Relaxed structures from a DFT study of CHCHCCO adsorbed on Cu(111)

They can include metastable forms and reference structures, such as a clean host or a free molecule. Learned potentials proposed many of the starting structures, and made any amorphous part.

A slab (C4Cu64H2O), relaxed in rev-vdW-DF2 with the first 32 atoms held:
71
Lattice="10.2041 0 0 -5.102 8.837 0 0 0 22.5" pbc="T T F"
Cu 1.276 0.736 6
Cu 3.826 0.736 6
Cu 6.378 0.736 6
Cu 8.929 0.736 6
Cu 0 2.946 6
Cu 2.551 2.946 6
Cu 5.102 2.946 6
Cu 7.653 2.946 6
Cu -1.276 5.155 6
Cu 1.275 5.155 6
Cu 3.826 5.155 6
Cu 6.378 5.155 6
Cu -2.551 7.364 6
Cu 0 7.364 6
Cu 2.551 7.364 6
Cu 5.102 7.364 6
Cu 0 0 8.083
Cu 2.551 0 8.083
Cu 5.102 0 8.083
Cu 7.653 0 8.083
Cu -1.276 2.209 8.083
Cu 1.275 2.209 8.083
Cu 3.826 2.209 8.083
Cu 6.378 2.209 8.083
Cu -2.551 4.418 8.083
Cu 0 4.418 8.083
Cu 2.551 4.418 8.083
Cu 5.102 4.418 8.083
Cu -3.827 6.628 8.083
Cu -1.276 6.628 8.083
Cu 1.276 6.628 8.083
Cu 3.826 6.628 8.083
Cu 5.08 1.5 10.135
Cu 6.341 3.699 10.138
Cu -2.588 5.899 10.133
Cu -0.033 5.907 10.139
Cu 2.53 5.909 10.137
Cu -3.854 8.126 10.144
Cu -1.3 8.119 10.137
Cu 1.251 8.128 10.145
Cu 3.801 8.123 10.149
Cu -0.022 1.492 10.188
Cu 2.505 1.485 10.18
Cu 7.654 1.481 10.174
Cu -1.283 3.686 10.168
Cu 1.249 3.695 10.155
Cu 3.769 3.684 10.175
Cu 5.071 5.929 10.16
Cu 3.84 0.742 12.181
Cu 6.341 0.767 12.208
Cu 5.055 2.97 12.209
Cu 7.595 2.983 12.201
Cu -1.325 5.198 12.2
Cu 1.244 5.233 12.162
Cu 3.785 5.181 12.194
Cu 6.332 5.178 12.202
Cu -2.548 7.351 12.178
Cu -0.029 7.392 12.215
Cu 2.493 7.383 12.184
Cu 5.065 7.378 12.234
Cu 1.316 0.677 12.258
Cu 8.86 0.751 12.305
Cu -0.057 3.048 12.264
Cu 2.494 2.962 12.294
C -0.124 0.227 13.786
C 0.983 2.489 13.917
C 0.707 1.147 14.415
H 4.863 8.139 14.378
C 1.483 3.443 14.7
H 1.188 0.865 15.363
O 1.858 4.316 15.385

A slab (C4Cu64H2O), relaxed in rev-vdW-DF2 with the first 32 atoms held:
71
Lattice="10.2041 0 0 -5.102 8.837 0 0 0 22.5" pbc="T T F"
Cu 1.276 0.736 6
Cu 3.826 0.736 6
Cu 6.378 0.736 6
Cu 8.929 0.736 6
Cu 0 2.946 6
Cu 2.551 2.946 6
Cu 5.102 2.946 6
Cu 7.653 2.946 6
Cu -1.276 5.155 6
Cu 1.275 5.155 6
Cu 3.826 5.155 6
Cu 6.378 5.155 6
Cu -2.551 7.364 6
Cu 0 7.364 6
Cu 2.551 7.364 6
Cu 5.102 7.364 6
Cu 0 0 8.083
Cu 2.551 0 8.083
Cu 5.102 0 8.083
Cu 7.653 0 8.083
Cu -1.276 2.209 8.083
Cu 1.275 2.209 8.083
Cu 3.826 2.209 8.083
Cu 6.378 2.209 8.083
Cu -2.551 4.418 8.083
Cu 0 4.418 8.083
Cu 2.551 4.418 8.083
Cu 5.102 4.418 8.083
Cu -3.827 6.628 8.083
Cu -1.276 6.628 8.083
Cu 1.276 6.628 8.083
Cu 3.826 6.628 8.083
Cu 7.634 1.489 10.143
Cu -1.3 3.7 10.14
Cu 1.257 3.698 10.134
Cu 3.792 3.696 10.135
Cu 6.337 3.696 10.132
Cu -2.583 5.9 10.141
Cu -0.019 5.906 10.149
Cu -3.858 8.119 10.149
Cu -1.296 8.123 10.133
Cu 1.264 8.117 10.148
Cu -0.04 1.479 10.184
Cu 2.491 1.477 10.177
Cu 5.085 1.482 10.156
Cu 2.523 5.934 10.182
Cu 5.069 5.928 10.171
Cu 3.808 8.119 10.188
Cu 3.787 0.752 12.197
Cu 6.329 0.768 12.225
Cu 8.846 0.874 12.248
Cu -0.024 3.015 12.186
Cu 2.51 2.959 12.209
Cu 5.054 2.962 12.206
Cu 7.604 3.021 12.179
Cu 3.792 5.148 12.203
Cu 6.352 5.15 12.2
Cu -1.3 5.175 12.219
Cu 1.245 5.169 12.207
Cu -2.531 7.358 12.155
Cu -0.042 7.369 12.181
Cu 1.216 0.747 12.302
Cu 5.137 7.318 12.259
Cu 2.504 7.359 12.307
C 2.705 8.658 13.788
C 5.227 8.506 13.903
C 9.026 0.113 14.393
H 6.956 0.19 14.385
C -3.912 8.437 14.699
H 9.027 0.697 15.325
O -2.979 8.305 15.395

A slab (C4Cu64H2O), relaxed in rev-vdW-DF2 with the first 32 atoms held:
71
Lattice="10.2041 0 0 -5.102 8.837 0 0 0 22.5" pbc="T T F"
Cu 1.276 0.736 6
Cu 3.826 0.736 6
Cu 6.378 0.736 6
Cu 8.929 0.736 6
Cu 0 2.946 6
Cu 2.551 2.946 6
Cu 5.102 2.946 6
Cu 7.653 2.946 6
Cu -1.276 5.155 6
Cu 1.275 5.155 6
Cu 3.826 5.155 6
Cu 6.378 5.155 6
Cu -2.551 7.364 6
Cu 0 7.364 6
Cu 2.551 7.364 6
Cu 5.102 7.364 6
Cu 0 0 8.083
Cu 2.551 0 8.083
Cu 5.102 0 8.083
Cu 7.653 0 8.083
Cu -1.276 2.209 8.083
Cu 1.275 2.209 8.083
Cu 3.826 2.209 8.083
Cu 6.378 2.209 8.083
Cu -2.551 4.418 8.083
Cu 0 4.418 8.083
Cu 2.551 4.418 8.083
Cu 5.102 4.418 8.083
Cu -3.827 6.628 8.083
Cu -1.276 6.628 8.083
Cu 1.276 6.628 8.083
Cu 3.826 6.628 8.083
Cu -0.022 1.489 10.147
Cu 5.07 1.489 10.141
Cu 7.621 1.492 10.146
Cu -1.301 3.706 10.14
Cu 3.78 3.691 10.137
Cu 2.516 5.906 10.139
Cu 5.096 5.909 10.13
Cu -3.839 8.116 10.138
Cu -1.306 8.107 10.137
Cu 1.237 8.113 10.131
Cu 3.805 8.116 10.14
Cu 2.519 1.516 10.194
Cu 1.266 3.701 10.185
Cu 6.344 3.719 10.166
Cu -2.606 5.894 10.205
Cu -0.009 5.888 10.183
Cu 5.052 2.911 12.143
Cu 3.812 5.25 12.078
Cu 1.229 0.74 12.207
Cu 3.786 0.723 12.205
Cu 6.341 0.744 12.194
Cu 8.884 0.759 12.214
Cu -0.073 2.944 12.183
Cu 7.636 2.958 12.187
Cu -1.315 5.17 12.22
Cu -2.58 7.387 12.217
Cu -0.033 7.375 12.211
Cu 2.509 7.424 12.168
Cu 5.087 7.438 12.175
Cu 1.253 5.158 12.328
Cu 2.46 2.91 12.38
Cu 6.356 5.207 12.493
C 4.966 4.459 13.696
H 4.987 3.333 13.887
C 2.463 4.18 14.006
C 3.707 4.958 14.129
H 3.653 5.954 14.588
C 1.466 4.113 14.881
O 0.574 3.952 15.621
